Computed properties of Sc2CuGa3 (P3m1)

The starting structure is a guess, made by putting other elements into another crystal's structure, and relaxing or resizing it with learned potentials.

How was it computed?
Structure relaxed by r2SCAN in our DFT code. Relaxed separately: the hybrid HSE06 (our DFT code) and PBEsol (our DFT code).

Computing times, on virtual CPUs of a shared AMD EPYC server
Method | k-points | One run
r2SCAN (our DFT code) | 10×10×6 | 54 s on 1 CPU
PBEsol (our DFT code) | 10×10×6 | 37 s on 1 CPU
r2SCAN+D3(BJ)-ATM (our DFT code) | 10×10×6 | 41 s on 1 CPU
HSE06 (our DFT code) | 8×8×5 | 64 s on 4 CPUs
RPA@r2SCAN (VASP) | n/a | not given
One run is the wall time to compute the 6-atom cell from scratch, at fixed geometry with those k-points, plus any analysis of its bands, orbitals and charges, which differs between methods. The RPA's time for a cell covers about twenty starts of its program, on the primitive cell and several k-meshes, which count as one run.

HSE06 tends to make a metal's bands too wide and its moments too large, so a GGA is often nearer to measurement. The density of states is a broadened average over interpolated bands, and can be 20% or more from the value at the Fermi level itself.

Where are the atoms?
data_Sc2CuGa3
_symmetry_space_group_name_H-M 'P3m1'
_symmetry_Int_Tables_number 156
_cell_length_a 4.216
_cell_length_b 4.216
_cell_length_c 6.696
_cell_angle_alpha 90
_cell_angle_beta 90
_cell_angle_gamma 120
loop_
_atom_site_label
_atom_site_fract_x
_atom_site_fract_y
_atom_site_fract_z
Sc1 0 0 0.0035
Sc2 0 0 0.4723
Cu1 0.3333 0.6667 0.1883
Ga1 0.3333 0.6667 0.7902
Ga2 0.6667 0.3333 0.2596
Ga3 0.6667 0.3333 0.6831

What is known of its stability?
At 0 K, PBEsol finds no imaginary vibration at the zone centre. The RPA's numerical error is about 5 meV per atom in a crystal with a clear gap and 15 in one without, or at times three times that, so it doesn't resolve smaller differences. In RPA@r2SCAN (VASP), at the r2SCAN geometry, this crystal's formation energy from the elements is −0.588 eV/atom.

What does the calculation predict?
Property | Method and value
Formation energy (eV/atom) | r2SCAN gives −0.642, HSE06 gives −0.632, PBEsol gives −0.613
Volume per atom (Å³) | r2SCAN gives 17.18, HSE06 gives 17.40, PBEsol gives 16.77
Bulk modulus (GPa) | r2SCAN gives 94, HSE06 gives 91, PBEsol gives 96
Density of states at E_F (states/eV per atom) | r2SCAN gives 0.20, HSE06 gives 0.17, PBEsol gives 0.25
Shear modulus (GPa) | r2SCAN gives 69, HSE06 gives 71, PBEsol gives 68
Debye temperature from elasticity (K) | r2SCAN gives 439, HSE06 gives 445, PBEsol gives 434

It has no band gap in r2SCAN, and the states at the Fermi level are mainly Sc d. It has none in HSE06 either.